Relaxed surfaces of MgGaLiP2 (Fdd2)

Miller indices refer to the conventional cell with roughly a = 8.3 Å, b = 8.3 Å, c = 11.2 Å. A slab's termination, or an adsorbate's site, needn't be the most stable one. Unless it was free, the lattice is the bulk crystal's, which may come from another functional.

A (100) slab (6 Ga, 6 Li, 6 Mg and 12 P atoms), relaxed in r2SCAN:
30
Lattice="7.0031 0 0 -1.9891 6.7147 0 0 0 24.5701" pbc="T T F"
Li 1.298 1.575 6.788
P 5.942 1.031 7.146
P 1.326 3.999 7.136
Ga -0.78 3.24 7.714
Mg 1.945 6.338 7.652
Mg 0.06 0.044 9.223
P 2.413 0.954 9.248
Ga 2.384 3.377 9.175
P 4.707 4.212 9.194
Li 4.689 1.759 9.259
P 1.409 4.338 11.18
Ga 3.395 0.07 11.257
Mg -0.937 3.321 11.307
Li 3.733 5.083 11.296
P 5.721 0.79 11.356
P 2.22 0.79 13.215
Ga 6.896 0.07 13.313
Mg 2.564 3.321 13.263
Li 0.231 5.083 13.274
P 4.91 4.338 13.39
Mg 3.562 0.044 15.347
P 5.915 0.954 15.322
Li 1.188 1.759 15.311
Ga 5.885 3.377 15.395
P 1.206 4.212 15.376
Ga 2.721 3.24 16.856
Mg -1.557 6.338 16.918
P 2.44 1.031 17.424
P 4.828 3.999 17.434
Li 4.8 1.575 17.782

A (011) slab (8 Ga, 8 Li, 8 Mg and 16 P atoms), relaxed in r2SCAN with the first 14 atoms held:
40
Lattice="7.0031 0 0 0 8.1046 0 0 0 27.7494" pbc="T T F"
Li 6.763 0 12.12
Li 3.261 6.078 12.12
P 4.438 0.06 12.827
P 0.936 6.019 12.827
P 0.771 2.086 13.048
P 4.273 3.993 13.048
Ga 5.446 2.026 13.751
Ga 1.944 4.052 13.751
Mg 2.109 0 13.875
Mg 5.611 6.078 13.875
Li 0.754 2.026 15.477
Li 4.256 4.052 15.477
P 5.432 1.966 16.184
P 1.931 4.112 16.184
Li 5.712 2.02 8.512
Li 2.267 4.065 8.542
Mg 5.548 6.111 8.676
P 3.408 1.987 9.326
P 6.896 4.154 9.351
P 6.72 8.064 9.623
P 3.281 6.129 9.679
Ga 4.344 0.149 10.427
Mg 1.138 2.066 10.445
Ga 0.952 6.047 10.408
Mg 4.542 3.877 10.555
P 5.303 6.136 16.388
P 1.751 8.006 16.427
Ga 6.416 0.022 17.077
Ga 3.009 6.064 17.099
Mg 3.072 1.945 17.221
Mg 6.61 4.077 17.263
Li 5.484 6.142 18.883
Li 1.433 7.488 18.912
P 6.359 0.194 19.51
P 3.027 5.908 19.511
P 2.688 2.03 19.82
Ga 0.373 2.196 19.796
Ga 4.043 3.876 19.828
P 6.318 4.161 19.912
Mg 4.023 8.103 20.175

A (010) slab (6 Ga, 6 Li, 6 Mg and 12 P atoms), relaxed in r2SCAN:
30
Lattice="6.9215 0 0 -2.1766 6.5704 0 0 0 25.0708" pbc="T T F"
Li 4.596 1.733 6.928
P 2.349 5.768 6.966
P 0.055 2.477 7.457
Ga 2.05 3.683 7.734
Mg 4.621 6.445 7.655
P 3.552 2.493 9.148
Mg 1.483 6.46 9.282
Li 1.242 1.563 9.422
Ga 5.824 3.245 9.421
P -0.984 5.64 9.598
P 0.053 2.38 11.395
Mg 2.558 3.156 11.446
Li 0.206 4.872 11.539
Ga -2.134 6.562 11.544
P 2.522 5.778 11.562
Li 3.666 4.872 13.532
P -0.939 5.778 13.508
Ga 1.326 6.562 13.527
Mg -0.903 3.156 13.625
P 3.513 2.38 13.676
P 2.477 5.64 15.472
Li 4.703 1.563 15.648
Ga 2.363 3.245 15.65
Mg -1.978 6.46 15.788
P 0.092 2.493 15.922
Ga 5.511 3.683 17.337
Mg 1.16 6.445 17.416
P 3.516 2.477 17.614
Li 1.136 1.733 18.143
P -1.111 5.768 18.104

A (112) slab (12 Ga, 12 Li, 12 Mg and 24 P atoms), relaxed in r2SCAN with the first 20 atoms held:
60
Lattice="5.8291 0 0 -0.3897 16.1773 0 0 0 24.6382" pbc="T T F"
P 1.351 7.951 11.201
P 1.365 3.845 11.261
Li 0 5.855 11.324
Ga 2.817 9.845 11.267
Li -0.097 9.899 11.324
P 1.452 11.858 11.334
Ga 2.72 13.889 11.267
Mg 3.012 1.899 11.416
Mg 2.915 5.943 11.416
P 1.271 15.84 11.394
P 4.168 13.942 13.222
Ga 0.097 3.702 13.288
P 4.183 9.836 13.282
Li 2.817 11.846 13.345
Ga -0.195 15.835 13.288
Li 2.72 15.89 13.345
P 4.658 1.671 13.355
P 4.478 5.654 13.415
Mg 0 7.89 13.437
Mg -0.097 11.934 13.437
Li 5.509 10.014 6.865
Li 5.439 14.105 6.871
P 1.064 8.067 7.099
P 1.139 12.137 7.09
P 1.236 15.984 7.239
P 1.389 3.832 7.278
Mg 2.506 6.124 7.575
Ga 2.556 1.902 7.681
Ga 2.268 13.953 7.795
Mg 2.306 10.027 7.937
Ga -0.041 7.889 9.137
P 4.366 1.94 9.196
Ga 0.008 3.889 9.193
Li 2.937 3.948 9.299
P 4.444 5.888 9.28
Mg -0.158 12.051 9.321
P 4.065 14.021 9.268
P 4.341 9.855 9.352
Li 2.693 16.038 9.365
Mg -0.265 16.126 9.353
P 1.552 3.748 15.299
Ga 2.889 9.685 15.307
P 1.161 15.783 15.293
Li 0.21 1.653 15.393
Ga 3.072 5.619 15.378
Li 0.101 5.666 15.375
P 1.672 7.674 15.419
Mg 3.131 1.711 15.547
P 1.49 11.664 15.473
Mg 2.832 13.884 15.502
Ga 5.4 11.765 16.727
Mg 5.559 7.898 16.95
Ga 5.29 15.692 16.928
Mg 5.664 3.625 17.293
P 4.158 9.897 17.342
P 4.353 5.75 17.375
P 4.41 13.652 17.544
P 4.619 1.396 17.564
Li 2.868 7.623 17.646
Li 2.704 11.859 17.791
